Relaxed point defects in BaPbFTeI (P4/nmm)

Each is one defect in a periodic cell, named by the atoms that it adds and removes. Nearby atoms may have rearranged, and its site needn't be the most stable one. Unless it was free, the lattice is the bulk crystal's, which may come from another functional.

One interstitial H atom (Ba10F10HI10Pb10Te10, charge +1), loosely relaxed in r2SCAN:
51
Lattice="-4.6096 -9.2192 0 -9.2192 4.6096 0 4.6096 0 -15.6606" pbc="T T T"
Ba -8.061 -3.47 -14.342
Ba 1.154 -3.462 -14.267
Ba -3.463 1.136 -14.266
Ba 1.161 1.15 -14.271
Ba -3.449 -3.466 -14.249
I -5.772 -5.758 -12.784
I -5.779 -1.181 -12.75
I -1.14 -1.159 -12.764
I -5.743 3.463 -12.779
I -1.127 -5.794 -12.747
H -8.212 -2.689 -10.891
Te -3.425 -8.122 -9.552
Te -3.437 1.13 -9.56
Te -8.021 -3.561 -9.467
Te -3.445 -3.465 -9.549
Te -8.08 1.103 -9.54
Pb -5.609 -5.893 -9.279
Pb -5.822 3.341 -9.256
Pb -1.248 -5.694 -9.157
Pb -1.146 -1.166 -9.219
Pb -5.711 -1.087 -9.173
Pb -3.461 -8.078 -6.437
Pb -3.5 -3.397 -6.435
Pb -8.086 1.219 -6.426
Pb -3.412 1.232 -6.444
Te -5.766 -5.725 -6.18
Pb -8.099 -3.265 -6.197
Te -5.734 3.478 -6.155
Te -1.174 -5.737 -6.066
Te -5.749 -1.121 -6.085
Te -1.152 -1.139 -6.121
I -3.441 -8.077 -2.913
I -8.066 -3.461 -2.943
I -3.473 -3.459 -2.929
I -8.062 1.133 -2.925
I -3.457 1.16 -2.926
Ba -10.371 -5.785 -1.407
Ba -5.757 -5.772 -1.419
Ba -1.158 -1.167 -1.433
Ba -10.373 -1.144 -1.416
Ba -5.752 -1.15 -1.395
F -5.765 -8.073 -0.036
F -8.058 -5.757 -0.018
F -3.458 -5.758 -0.024
F -10.341 -3.462 -0.038
F -5.769 -3.468 -0.017
F -8.072 -1.174 -0.015
F -3.451 -1.158 -0.011
F -10.372 1.146 -0.013
F -5.76 1.146 -0.007
F -8.071 3.43 -0.03

One interstitial H atom (Ba10F10HI10Pb10Te10, charge -1), loosely relaxed in r2SCAN:
51
Lattice="-4.6096 -9.2192 0 -9.2192 4.6096 0 4.6096 0 -15.6606" pbc="T T T"
F -3.463 -1.16 -15.657
F -5.757 -3.457 -15.634
F -3.452 3.447 -15.631
Ba 1.136 -3.478 -14.292
Ba 1.159 1.151 -14.291
Ba -8.072 -3.458 -14.217
Ba -3.449 -3.469 -14.247
Ba -3.45 1.146 -14.24
I -5.748 -5.785 -12.751
I -1.159 -5.757 -12.786
I -1.14 -1.161 -12.787
I -5.761 -1.141 -12.769
I -5.79 3.431 -12.808
Te -8.224 -3.396 -9.871
Te -3.383 -3.418 -9.705
Te -8.083 1.139 -9.577
Te -3.511 -8.037 -9.516
Te -3.461 1.163 -9.529
Pb -1.15 -5.759 -9.218
Pb -1.146 -1.068 -9.193
Pb -5.81 3.535 -9.207
Pb -5.707 -1.071 -9.138
Pb -5.799 -5.349 -9.004
H -5.927 -3.765 -7.707
Pb -7.715 -3.49 -6.65
Pb -3.495 -3.511 -6.55
Pb -8.028 1.205 -6.463
Pb -3.441 -8.095 -6.424
Pb -3.413 1.218 -6.419
Te -1.195 -5.736 -6.129
Te -1.197 -1.228 -6.107
Te -5.722 3.445 -6.133
Te -5.774 -1.053 -6.042
Te -5.681 -6.019 -5.653
I -3.403 -8.137 -2.858
I -8.093 -3.454 -2.932
I -3.433 -3.44 -2.914
I -3.489 1.113 -2.85
I -8.076 1.163 -2.884
Ba -5.759 -5.778 -1.526
Ba -10.365 -5.765 -1.39
Ba -10.369 -1.168 -1.415
Ba -5.783 -1.175 -1.429
Ba -1.142 -1.16 -1.389
F -5.748 -8.056 -0.023
F -8.05 -5.761 -0.027
F -3.467 -5.78 -0.03
F -5.768 -3.483 -0.046
F -3.47 -1.173 -0.018
F -10.365 1.135 -0.007
F -5.772 1.14 -0.004

One interstitial H atom (Ba10F10HI10Pb10Te10, atomic moments summing to 0.5 μB), loosely relaxed in r2SCAN:
51
Lattice="-4.6096 -9.2192 0 -9.2192 4.6096 0 4.6096 0 -15.6606" pbc="T T T"
Ba -8.047 -3.44 -14.289
Ba -3.44 -3.442 -14.284
Ba 1.17 -3.442 -14.284
Ba -3.44 1.169 -14.276
Ba 1.171 1.171 -14.284
I -1.134 -5.752 -12.81
I -5.742 -5.741 -12.797
I -5.749 -1.14 -12.801
I -1.124 -1.139 -12.818
I -5.742 3.477 -12.811
Te -3.391 -8.074 -9.617
Te -8.02 -3.464 -9.552
Te -3.435 -3.437 -9.618
Te -8.034 1.166 -9.631
Te -3.406 1.152 -9.615
Pb -1.107 -1.14 -9.253
Pb -5.689 -5.794 -9.227
Pb -1.154 -5.695 -9.25
Pb -5.772 -1.13 -9.24
Pb -5.687 3.438 -9.249
Pb -3.323 -8.145 -6.532
Pb -3.452 -3.348 -6.513
Pb -8.299 -3.211 -6.502
Pb -3.42 1.136 -6.511
Pb -8.058 1.193 -6.516
Te -1.111 -1.116 -6.175
Te -5.658 3.415 -6.161
Te -5.53 -5.95 -6.116
Te -1.279 -5.548 -6.147
H -6.73 -4.485 -6.096
Te -5.836 -1.077 -6.15
I -3.422 -8.06 -2.923
I -8.054 -3.439 -2.924
I -3.445 -3.424 -2.92
I -8.055 1.174 -2.924
I -3.442 1.162 -2.918
Ba -10.353 -5.75 -1.428
Ba -5.742 -5.746 -1.434
Ba -10.356 -1.133 -1.423
Ba -5.748 -1.133 -1.422
Ba -1.133 -1.135 -1.425
F -5.742 -8.045 -0.03
F -8.048 -5.747 -0.026
F -3.446 -5.746 -0.027
F -10.35 -3.444 -0.025
F -5.743 -3.444 -0.027
F -8.055 -1.134 -0.022
F -3.44 -1.136 -0.021
F -10.352 1.172 -0.023
F -5.745 1.173 -0.021
F -8.046 3.468 -0.02
